Relaxed structures from a DFT study of an O vacancy near the interface of amorphous HfO2 on amorphous In3GaZn2O8

They can include metastable forms and reference structures, such as a clean host or a free molecule. Learned potentials proposed many of the starting structures, and made any amorphous part.

A reaction's end (Ga10H2Hf40In30O159Zn20, charge +2), relaxed in r2SCAN:
261
Lattice="11 0 0 0 11 0 0 0 26.6804" pbc="T T T"
O 5.204 3.38 0.002
In 1.69 9.38 0.285
O 4.281 5.866 0.403
O 5.066 0.108 0.561
Ga 0.846 4.144 0.749
O 3.456 8.398 0.73
In 9.664 1.838 0.819
O 10.517 5.471 0.887
Zn 4.792 1.906 1.12
O 0.4 7.876 1.135
O 7.021 5.487 1.323
Zn 6.92 7.541 1.48
O 7.421 9.659 1.456
Zn 5.374 4.587 1.599
O 8.888 7.388 1.679
In 9.587 9.45 1.826
O 0.639 10.318 1.926
Zn 7.217 0.492 1.953
O 0.403 2.785 2.047
H 7.24 2.937 2.034
H 8.847 3.384 1.975
O 1.928 5.117 1.992
In 4.817 9.639 2.002
In 1.706 1.075 2.248
In 3.538 6.732 2.16
In 8.832 5.251 2.292
O 6.52 2.381 2.386
Ga 0.655 6.483 2.369
O 9.183 0.57 2.48
O 3.477 2.19 2.538
O 5.33 7.76 2.77
O 3.058 10.435 2.995
Zn 3.097 3.94 3.32
O 4.621 5.138 3.288
O 1.966 7.389 3.354
O 5.801 0.007 3.575
O 10.496 5.796 3.643
In 1.413 9.298 3.748
O 10.18 9.163 3.912
Zn 4.067 0.815 3.976
In 0.146 3.579 4.106
Zn 6.816 1.907 4.236
O 7.902 5.565 4.204
O 0.718 1.295 4.273
In 9.865 0.272 4.523
In 5.76 6.515 4.61
In 9.195 7.354 4.627
O 1.992 4.026 4.85
O 7.236 8.068 4.767
O 7.928 0.584 5.104
In 6.602 9.877 5.344
O 9.72 3.49 5.525
O 3.455 1.384 5.621
O 3.824 6.928 5.628
O 6.937 2.99 5.778
Ga 8.034 4.529 5.79
O 1.795 9.369 5.784
O 4.673 9.724 6.24
In 1.508 1.019 6.294
In 2.652 5.316 6.34
O 6.307 5.468 6.325
O 10.59 0.025 6.505
O 9.861 7.857 6.515
Ga 3.305 8.47 6.5
Ga 4.231 0.37 6.994
Zn 5.457 3.531 6.988
Zn 0.225 9.132 6.967
In 7.577 1.31 7.171
O 8.843 5.211 7.345
O 7.353 10.232 7.266
O 5.52 1.52 7.507
O 0.967 5.487 7.474
O 3.838 4.275 7.609
In 10.565 3.912 7.675
O 0.85 2.203 7.934
Ga 9.138 6.938 7.908
O 2.697 0.209 7.953
O 9.096 2.304 8.083
Zn 6.302 6.014 8.156
O 2.798 8.044 8.22
In 10.316 0.551 8.589
O 7.541 7.439 8.741
O 6.333 4.068 8.836
O 0.44 9.717 8.834
Zn 1.442 6.679 8.995
In 6.995 9.524 9.14
O 10.392 6.974 9.268
Zn 2.118 1.895 9.388
Zn 5.403 1.225 9.533
In 2.578 9.712 9.556
O 4.961 10.297 9.62
O 7.296 1.217 9.662
In 4.322 4.421 9.668
O 9.01 9.996 9.742
In 8.019 3.352 9.782
O 10.044 4.21 9.8
O 5.264 6.405 9.846
O 3.975 2.389 9.906
O 2.629 5.632 10.26
Ga 10.47 8.759 10.251
O 10.419 1.166 10.537
O 1.315 8.018 10.682
O 2.291 0.398 10.755
Ga 9.806 5.874 10.788
In 7.004 6.985 11.036
In 8.503 0.535 11.244
O 1.652 2.927 11.203
O 8.019 5.205 11.192
In 3.764 7.154 11.15
O 6.624 9.011 11.205
O 9.162 7.623 11.33
In 10.601 3 11.606
O 3.514 9.11 11.643
Ga 5.132 10.066 11.599
O 8.489 2.648 11.786
Zn 0.748 0.351 11.869
In 3.547 1.874 11.947
O 4.069 4.055 12.071
In 2.025 4.759 12.124
O 10.792 9.661 12.077
O 5.438 0.852 12.201
O 10.869 5.205 12.187
O 5.398 6.726 12.566
In 1.352 8.337 12.785
Zn 8.072 4.168 12.932
O 8.051 10.666 13.035
In 9.13 8.769 13.102
O 10.831 1.492 13.171
O 2.588 6.575 13.193
Ga 4.992 5.062 13.272
O 2.624 0.97 13.594
O 5.216 9.833 13.683
O 6.407 4.06 13.802
O 10.722 7.484 13.873
O 1.247 3.917 13.976
Zn 5.886 8.023 13.998
O 7.733 7.659 14.064
Hf 6.376 0.405 14.217
O 9.213 4.583 14.431
Hf 10.991 5.578 14.391
Zn 3.393 10.339 14.351
Zn 9.794 0.714 14.688
Hf 1.201 2.018 14.706
O 2.242 8.75 14.695
O 4.325 5.272 15.004
O 5.216 1.917 15.096
Hf 3.16 6.972 15.347
O 8.095 0.426 15.394
O 0.501 10.942 15.392
Zn 8.308 6.692 15.567
O 10.451 2.418 15.682
O 4.915 7.962 15.684
Hf 5.837 3.883 15.776
O 1.509 5.911 15.849
O 2.487 2.365 16.239
O 5.875 10.753 16.181
O 10.02 5.944 16.274
O 3.137 10.704 16.303
O 7.503 2.795 16.387
Hf 9.273 3.853 16.443
O 6.967 5.439 16.389
Hf 1.378 9.731 16.663
Hf 4.361 1.193 16.847
O 7.67 7.937 17.047
Hf 5.847 8.932 17.201
Hf 7.82 0.913 17.319
O 2.55 7.819 17.317
O 4.675 3.412 17.357
O 10.832 8.284 17.374
O 0.168 4.11 17.608
Hf 0.663 6.41 17.661
O 9.521 10.68 17.658
Hf 2.056 3.315 17.917
O 8.643 4.637 18.238
O 5.977 1.279 18.319
O 9.273 2.074 18.253
Hf 7.095 6.019 18.348
Hf 9.071 8.807 18.326
O 5.329 7.387 18.431
O 4.524 9.901 18.541
O 7.261 10.026 18.517
O 1.325 10.652 18.486
O 3.396 1.877 18.682
O 2.216 5.186 18.731
O 0.933 2.128 19.131
Hf 10.52 0.558 19.226
Hf 3.593 8.143 19.293
Hf 5.264 3.003 19.429
Hf 10.08 3.669 19.432
O 5.999 4.829 19.372
O 10.704 5.868 19.519
O 8.376 7.185 19.485
O 1.485 7.715 19.735
O 10.028 9.479 20.014
Hf 5.957 10.721 20.034
Hf 2.547 0.657 20.079
O 6.853 2.463 20.514
Hf 1.551 5.777 20.635
O 4.564 1.053 20.735
O 9.866 1.932 20.706
O 3.639 6.623 20.652
O 2.777 9.685 20.719
O 8.773 4.504 20.763
O 0.687 0.176 21.008
O 0.529 3.985 21.043
O 5.193 9.091 20.965
O 4.297 3.701 21.129
Hf 9.328 6.36 21.125
Hf 0.747 9.073 21.171
O 7.432 10.744 21.351
O 2.347 1.916 21.718
O 0.128 6.979 21.905
Hf 7.514 3.511 21.983
Hf 0.366 2.139 22.056
O 8.055 7.638 22.067
Hf 4.418 5.506 22.164
O 6.425 5.23 22.364
O 2.295 5.645 22.539
Hf 4.185 2.164 22.629
Hf 3.96 9.145 22.562
Hf 8.264 9.559 22.596
O 2.002 8.566 22.814
O 10.271 9.416 22.792
O 4.202 0.054 23.121
O 8.844 5.39 23.118
O 8.952 2.617 23.25
O 6.233 2.385 23.282
O 4.869 7.372 23.281
O 4.084 4.077 23.617
O 0.676 0.683 23.736
Hf 7.22 6.652 23.737
O 0.508 3.259 23.797
Hf 1.374 6.887 23.797
O 7.279 8.714 24.197
O 8.652 10.933 24.235
Hf 9.811 4.193 24.471
Hf 7.583 1.711 24.634
O 3.307 1.898 24.594
Hf 10.559 10.264 24.653
O 3.769 9.211 24.835
O 6.159 0.224 24.946
O 10.932 5.943 24.886
O 5.745 5.808 25.033
O 2.832 6.293 25.058
Hf 4.147 0.129 25.242
O 0.608 8.526 25.245
Hf 1.26 1.907 25.275
O 8.125 3.506 25.488
O 8.377 6.428 25.483
Hf 3.847 4.411 25.553
Hf 4.493 7.441 25.604
Hf 7.327 9.865 25.99
O 10.872 0.598 26.191
O 10.689 3.163 26.183
Zn 7.084 4.951 26.169
O 9.321 9.197 26.222
O 2.211 3.54 26.328
Hf 10.064 7.171 26.332
O 2.405 0.355 26.469
O 6.064 8.334 26.511
O 7.928 0.968 26.64

A reaction's end (Ga10H2Hf40In30O159Zn20, charge +2), relaxed in r2SCAN:
261
Lattice="11 0 0 0 11 0 0 0 26.6804" pbc="T T T"
In 1.725 9.353 0.267
O 4.32 5.871 0.386
O 5.05 0.094 0.527
O 3.48 8.383 0.749
In 9.615 1.962 0.806
Ga 0.862 4.185 0.752
O 10.556 5.533 0.89
O 0.413 7.889 1.121
Zn 4.877 1.883 1.178
O 7 5.527 1.324
Zn 6.903 7.549 1.478
O 7.383 9.789 1.487
O 8.869 7.462 1.621
Zn 5.613 4.292 1.777
In 9.556 9.553 1.794
Zn 7.234 0.691 1.92
H 8.925 3.436 1.928
O 0.627 10.321 1.868
In 1.754 1.057 2.019
O 0.441 2.784 2.017
O 1.907 5.14 2.034
In 4.877 9.636 2.001
In 3.573 6.679 2.141
In 8.863 5.289 2.17
Ga 0.647 6.529 2.391
O 9.201 0.653 2.468
O 3.448 2.191 2.508
O 6.399 2.442 2.467
O 5.336 7.744 2.818
O 3.063 10.453 2.905
Zn 3.086 3.924 3.297
O 4.641 5.089 3.285
O 1.984 7.415 3.346
O 10.342 5.952 3.64
O 5.752 10.896 3.635
H 7.105 4.292 3.705
In 1.448 9.353 3.693
Zn 4.041 0.823 3.925
O 10.216 9.274 3.886
O 7.65 5.033 4.017
In 0.166 3.414 4.078
Zn 6.739 1.837 4.225
O 0.748 1.265 4.261
In 9.861 0.341 4.519
In 5.684 6.486 4.625
In 9.355 7.525 4.653
O 7.332 7.904 4.734
O 1.965 4.021 4.825
O 7.906 0.526 5.088
In 6.624 9.766 5.29
O 9.731 3.453 5.492
O 3.485 1.336 5.617
O 3.804 6.872 5.642
O 1.814 9.371 5.749
O 6.924 2.904 5.827
Ga 8.033 4.417 5.854
O 4.705 9.625 6.246
In 1.534 0.98 6.285
In 2.638 5.257 6.342
O 6.391 5.475 6.295
O 10.597 0.022 6.506
Ga 3.289 8.433 6.485
O 9.916 7.891 6.574
Ga 4.251 0.283 6.965
Zn 5.445 3.412 7.023
Zn 0.296 9.155 6.995
In 7.584 1.21 7.166
O 7.359 10.128 7.228
O 8.905 5.202 7.298
O 5.526 1.427 7.525
O 0.975 5.447 7.49
O 3.88 4.27 7.6
In 10.585 3.874 7.685
O 2.717 0.157 7.936
O 0.873 2.175 7.928
Ga 9.15 6.922 7.91
O 9.087 2.277 8.054
Zn 6.297 5.974 8.143
O 2.76 8.023 8.199
In 10.326 0.539 8.587
O 7.547 7.391 8.735
O 6.344 4.036 8.82
O 0.458 9.718 8.86
Zn 1.442 6.654 8.999
In 6.998 9.478 9.129
O 10.399 6.945 9.271
Zn 2.128 1.871 9.39
Zn 5.401 1.175 9.544
O 7.302 1.167 9.647
In 2.595 9.687 9.56
O 4.966 10.248 9.619
In 4.331 4.399 9.676
O 9.012 9.966 9.726
In 8.019 3.305 9.777
O 10.033 4.178 9.791
O 5.265 6.381 9.839
O 3.986 2.367 9.899
O 2.633 5.605 10.253
Ga 10.474 8.738 10.251
O 10.414 1.149 10.534
O 1.323 7.994 10.682
O 2.299 0.38 10.752
Ga 9.799 5.847 10.784
In 7.003 6.957 11.042
In 8.505 0.496 11.242
O 1.649 2.906 11.195
O 8.015 5.175 11.186
In 3.759 7.128 11.156
O 6.64 8.988 11.203
O 9.161 7.598 11.324
In 10.597 2.978 11.613
O 3.52 9.089 11.637
Ga 5.144 10.037 11.605
O 8.479 2.616 11.782
Zn 0.751 0.334 11.865
In 3.549 1.856 11.945
O 4.072 4.037 12.064
In 2.022 4.737 12.121
O 10.788 9.643 12.065
O 5.441 0.833 12.185
O 10.864 5.178 12.177
O 5.396 6.712 12.562
In 1.35 8.32 12.781
Zn 8.066 4.141 12.931
O 8.055 10.646 13.042
In 9.126 8.747 13.096
O 10.83 1.472 13.168
O 2.586 6.556 13.18
Ga 4.984 5.05 13.273
O 2.624 0.957 13.589
O 5.22 9.822 13.678
O 6.402 4.055 13.805
O 10.72 7.465 13.859
O 1.243 3.897 13.968
Zn 5.884 8.008 14.004
O 7.728 7.632 14.051
Hf 6.37 0.406 14.218
Zn 3.394 10.326 14.349
O 9.215 4.556 14.424
Hf 10.987 5.561 14.384
Zn 9.791 0.699 14.692
Hf 1.198 1.999 14.709
O 2.243 8.741 14.678
O 4.315 5.271 14.999
O 5.209 1.919 15.095
O 8.082 0.449 15.392
Hf 3.15 6.973 15.35
O 0.495 10.928 15.387
Zn 8.301 6.696 15.576
O 10.454 2.408 15.685
O 4.907 7.961 15.684
Hf 5.828 3.892 15.782
O 1.503 5.899 15.84
O 2.481 2.365 16.237
O 5.865 10.756 16.174
O 10.014 5.945 16.256
O 3.128 10.705 16.293
O 7.494 2.81 16.391
Hf 9.275 3.849 16.442
O 6.942 5.46 16.389
Hf 1.376 9.731 16.677
Hf 4.347 1.198 16.845
O 7.663 7.956 17.039
Hf 5.834 8.94 17.199
Hf 7.807 0.93 17.321
O 2.525 7.825 17.299
O 4.657 3.424 17.355
O 10.816 8.294 17.373
O 0.162 4.125 17.603
Hf 0.657 6.422 17.651
O 9.505 10.702 17.658
Hf 2.051 3.334 17.91
O 9.266 2.1 18.241
O 8.64 4.662 18.225
O 5.961 1.291 18.315
Hf 7.086 6.032 18.348
Hf 9.058 8.826 18.328
O 5.322 7.404 18.438
O 4.51 9.922 18.526
O 7.246 10.042 18.516
O 1.31 10.676 18.482
O 3.383 1.893 18.679
O 2.206 5.202 18.73
O 0.925 2.154 19.13
Hf 10.508 0.586 19.221
Hf 3.607 8.169 19.336
Hf 5.247 3.016 19.434
Hf 10.069 3.702 19.43
O 5.995 4.834 19.363
O 10.699 5.902 19.51
O 8.358 7.211 19.484
O 1.499 7.748 19.743
O 10.02 9.503 20.009
Hf 5.93 10.737 20.025
Hf 2.526 0.692 20.086
O 6.848 2.474 20.497
Hf 1.546 5.81 20.635
O 4.548 1.078 20.735
O 9.848 1.966 20.697
O 3.636 6.626 20.665
O 2.754 9.727 20.731
O 8.758 4.545 20.752
O 5.137 9.093 20.933
O 0.664 0.212 21.007
O 0.513 4.02 21.037
Hf 9.319 6.401 21.124
O 4.309 3.73 21.152
Hf 0.731 9.105 21.178
O 7.385 10.748 21.358
O 2.33 1.957 21.715
O 0.121 7.023 21.893
Hf 0.345 2.179 22.05
Hf 7.489 3.545 21.96
O 8.044 7.683 22.069
Hf 4.406 5.534 22.208
O 6.421 5.273 22.368
O 2.275 5.668 22.546
Hf 4.165 2.197 22.643
Hf 3.937 9.181 22.572
Hf 8.248 9.597 22.616
O 1.989 8.606 22.823
O 10.257 9.464 22.802
O 4.197 0.081 23.126
O 8.853 5.453 23.098
O 8.924 2.679 23.238
O 6.213 2.424 23.265
O 4.841 7.423 23.288
O 0.661 0.732 23.727
O 4.072 4.104 23.651
Hf 7.233 6.687 23.747
O 0.478 3.31 23.786
Hf 1.375 6.92 23.806
O 7.276 8.746 24.224
O 8.635 10.99 24.227
Hf 9.782 4.264 24.473
Hf 7.561 1.761 24.621
O 3.264 1.911 24.585
Hf 10.538 10.333 24.662
O 6.136 0.268 24.927
O 10.925 6 24.885
O 3.729 9.251 24.873
O 5.747 5.854 25.011
O 2.823 6.342 25.068
O 0.585 8.586 25.245
Hf 4.126 0.169 25.256
Hf 1.225 1.986 25.252
O 8.113 3.548 25.485
O 8.389 6.416 25.488
Hf 3.88 4.433 25.611
Hf 4.489 7.464 25.617
Hf 7.286 9.934 26.015
O 10.833 0.704 26.173
O 10.689 3.263 26.176
Zn 7.018 4.955 26.179
O 9.296 9.264 26.223
O 2.224 3.567 26.346
Hf 10.059 7.243 26.327
O 2.373 0.404 26.519
O 6.061 8.374 26.547
O 7.911 1.021 26.619
O 5.234 3.36 26.669

A reaction's end (Ga10H2Hf40In30O159Zn20, charge +2), relaxed in r2SCAN:
261
Lattice="11 0 0 0 11 0 0 0 26.6804" pbc="T T T"
In 1.687 9.38 0.278
O 4.279 5.864 0.394
O 5.061 0.108 0.553
Ga 0.845 4.142 0.741
O 3.453 8.398 0.721
In 9.662 1.837 0.811
O 10.516 5.471 0.879
Zn 4.789 1.906 1.113
O 0.397 7.878 1.127
O 7.019 5.487 1.314
O 7.42 9.658 1.447
Zn 6.919 7.542 1.472
Zn 5.373 4.586 1.591
O 8.886 7.387 1.672
In 9.585 9.45 1.817
Zn 7.214 0.491 1.945
O 0.637 10.319 1.919
O 0.399 2.785 2.041
H 7.241 2.936 2.026
H 8.841 3.385 1.963
O 1.927 5.117 1.984
In 4.813 9.639 1.994
In 1.701 1.077 2.249
In 3.537 6.731 2.151
In 8.83 5.251 2.284
O 6.519 2.381 2.378
Ga 0.653 6.482 2.36
O 9.181 0.57 2.473
O 3.474 2.19 2.531
O 5.327 7.76 2.762
O 3.055 10.435 2.988
Zn 3.096 3.94 3.312
O 4.62 5.138 3.279
O 1.964 7.388 3.345
O 5.799 0.005 3.565
O 10.494 5.795 3.634
In 1.411 9.296 3.74
O 10.178 9.163 3.904
Zn 4.067 0.814 3.968
In 0.144 3.583 4.1
Zn 6.816 1.908 4.227
O 7.901 5.565 4.196
O 0.715 1.297 4.267
In 9.863 0.272 4.515
In 5.757 6.516 4.601
In 9.193 7.354 4.618
O 1.991 4.026 4.842
O 7.234 8.068 4.758
O 7.925 0.584 5.096
In 6.6 9.877 5.335
O 9.718 3.49 5.518
O 3.452 1.383 5.613
O 3.822 6.927 5.62
O 6.935 2.99 5.771
Ga 8.031 4.529 5.782
O 1.793 9.367 5.777
O 4.67 9.724 6.232
In 1.506 1.018 6.287
In 2.65 5.316 6.333
O 6.306 5.469 6.317
O 10.588 0.024 6.497
O 9.859 7.856 6.507
Ga 3.303 8.47 6.492
Ga 4.229 0.369 6.986
Zn 5.455 3.531 6.98
Zn 0.222 9.131 6.959
In 7.575 1.309 7.163
O 8.841 5.21 7.339
O 7.351 10.232 7.258
O 5.517 1.52 7.499
O 0.965 5.487 7.466
O 3.836 4.275 7.601
In 10.562 3.911 7.668
O 2.695 0.208 7.945
O 0.848 2.203 7.927
Ga 9.136 6.937 7.9
O 9.094 2.303 8.076
Zn 6.3 6.014 8.148
O 2.797 8.043 8.213
In 10.314 0.55 8.581
O 7.539 7.439 8.734
O 6.331 4.067 8.828
O 0.438 9.717 8.827
Zn 1.44 6.678 8.986
In 6.993 9.524 9.132
O 10.39 6.973 9.259
Zn 2.116 1.895 9.381
Zn 5.401 1.224 9.525
In 2.576 9.711 9.548
O 4.959 10.296 9.612
O 7.293 1.216 9.654
In 4.32 4.42 9.66
O 9.008 9.995 9.734
In 8.017 3.351 9.774
O 10.042 4.21 9.792
O 5.262 6.404 9.838
O 3.973 2.389 9.899
Ga 10.468 8.758 10.243
O 2.627 5.631 10.251
O 10.417 1.166 10.529
O 2.29 0.398 10.747
O 1.314 8.018 10.674
Ga 9.805 5.874 10.78
In 7.002 6.985 11.028
In 3.762 7.154 11.141
In 8.501 0.534 11.236
O 1.649 2.926 11.195
O 8.017 5.205 11.184
O 6.623 9.011 11.198
O 9.161 7.622 11.322
In 10.599 2.999 11.598
O 3.512 9.11 11.636
Ga 5.13 10.066 11.591
O 8.487 2.648 11.778
Zn 0.746 0.351 11.861
In 3.545 1.873 11.939
O 4.067 4.054 12.063
In 2.023 4.759 12.116
O 10.791 9.66 12.069
O 5.436 0.851 12.193
O 10.867 5.205 12.179
O 5.396 6.726 12.558
In 1.351 8.336 12.777
Zn 8.071 4.168 12.924
O 8.051 10.666 13.028
In 9.128 8.769 13.094
O 10.83 1.492 13.163
O 2.586 6.574 13.186
Ga 4.99 5.062 13.264
O 2.622 0.97 13.586
O 5.215 9.832 13.675
O 6.405 4.06 13.794
O 10.721 7.484 13.866
O 1.245 3.917 13.968
Zn 5.884 8.022 13.99
O 7.731 7.658 14.056
Hf 6.374 0.404 14.209
Zn 3.391 10.339 14.344
O 9.211 4.584 14.423
Hf 10.989 5.578 14.383
Zn 9.792 0.713 14.679
Hf 1.199 2.018 14.698
O 2.24 8.75 14.687
O 4.323 5.271 14.996
O 5.214 1.917 15.088
Hf 3.159 6.971 15.338
O 8.093 0.424 15.387
O 0.499 10.942 15.384
Zn 8.306 6.691 15.558
O 10.448 2.417 15.674
O 4.913 7.962 15.676
Hf 5.836 3.882 15.768
O 1.508 5.911 15.841
O 2.486 2.364 16.231
O 5.873 10.752 16.173
O 10.018 5.944 16.266
O 3.135 10.703 16.295
O 7.502 2.794 16.379
Hf 9.271 3.853 16.435
O 6.966 5.439 16.381
Hf 1.375 9.731 16.654
Hf 4.36 1.192 16.838
O 7.669 7.936 17.038
Hf 5.845 8.931 17.193
Hf 7.819 0.912 17.311
O 4.673 3.411 17.349
O 2.548 7.818 17.309
O 10.831 8.283 17.366
O 0.167 4.109 17.6
O 9.52 10.679 17.65
Hf 0.661 6.409 17.653
Hf 2.055 3.314 17.909
O 9.271 2.073 18.245
O 8.642 4.636 18.23
O 5.976 1.278 18.31
Hf 7.094 6.018 18.34
Hf 9.07 8.806 18.318
O 5.327 7.386 18.422
O 4.523 9.9 18.533
O 7.26 10.026 18.508
O 1.325 10.651 18.478
O 3.395 1.876 18.673
O 2.215 5.185 18.723
O 0.931 2.127 19.123
Hf 10.519 0.557 19.218
Hf 3.59 8.142 19.283
Hf 5.263 3.002 19.42
Hf 10.079 3.667 19.424
O 5.997 4.828 19.363
O 10.702 5.866 19.511
O 8.375 7.184 19.477
O 1.483 7.714 19.726
O 10.027 9.478 20.005
Hf 5.957 10.72 20.027
Hf 2.546 0.655 20.071
O 6.852 2.462 20.506
Hf 1.55 5.776 20.626
O 3.637 6.623 20.644
O 4.564 1.053 20.726
O 9.865 1.931 20.698
O 2.777 9.683 20.71
O 8.772 4.503 20.754
O 0.686 0.175 21
O 0.528 3.984 21.034
O 5.194 9.092 20.959
O 4.295 3.7 21.121
Hf 9.327 6.358 21.116
Hf 0.746 9.072 21.163
O 7.434 10.745 21.341
O 2.346 1.915 21.709
O 0.127 6.978 21.896
Hf 0.365 2.138 22.049
Hf 7.513 3.509 21.975
O 8.053 7.637 22.058
Hf 4.417 5.506 22.155
O 6.424 5.228 22.355
O 2.294 5.644 22.531
Hf 4.183 2.164 22.621
Hf 3.959 9.143 22.554
Hf 8.263 9.558 22.587
O 2.001 8.565 22.805
O 10.27 9.415 22.783
O 4.2 0.053 23.112
O 8.843 5.389 23.11
O 8.951 2.616 23.241
O 6.232 2.383 23.274
O 4.868 7.37 23.272
O 4.083 4.077 23.609
O 0.674 0.682 23.727
Hf 7.218 6.651 23.728
O 0.508 3.257 23.788
Hf 1.373 6.886 23.789
O 7.277 8.713 24.189
O 8.651 10.931 24.227
Hf 9.81 4.192 24.463
Hf 7.582 1.71 24.626
O 3.307 1.899 24.586
Hf 10.558 10.263 24.645
O 3.77 9.209 24.824
O 6.158 0.223 24.938
O 10.931 5.942 24.878
O 5.745 5.807 25.025
O 2.831 6.291 25.049
Hf 4.146 0.128 25.232
O 0.606 8.524 25.236
Hf 1.259 1.905 25.268
O 8.123 3.506 25.478
Hf 3.845 4.409 25.545
O 8.376 6.428 25.475
Hf 4.492 7.439 25.595
Hf 7.325 9.864 25.981
O 10.87 0.597 26.182
O 10.688 3.162 26.176
Zn 7.084 4.951 26.161
O 9.32 9.196 26.214
O 2.209 3.539 26.321
Hf 10.063 7.17 26.323
O 2.402 0.35 26.452
O 6.062 8.334 26.503
O 7.926 0.967 26.631
O 5.202 3.379 26.675
